Relaxed structures from a DFT study of the gas-phase addition MoO2Cl2 + SiH4 → MoH(O)(SiH3O)Cl2

They can include metastable forms and fragments. Learned potentials proposed many of the starting structures.

A free molecule (2 Cl, 4 H, 1 Mo, 2 O and 1 Si atoms, singlet), relaxed in ωB97X-D3(BJ):
10
pbc="F F F"
Mo 0.249 0.536 1.296
Cl -0.134 2.69 0.7
Cl -0.805 -1.465 1.676
H -1.274 0.883 1.874
O 1.304 0.641 2.551
O 0.892 -0.055 -0.332
Si 0.103 -0.682 -1.668
H 0.191 -2.157 -1.595
H -1.312 -0.237 -1.632
H 0.786 -0.155 -2.87
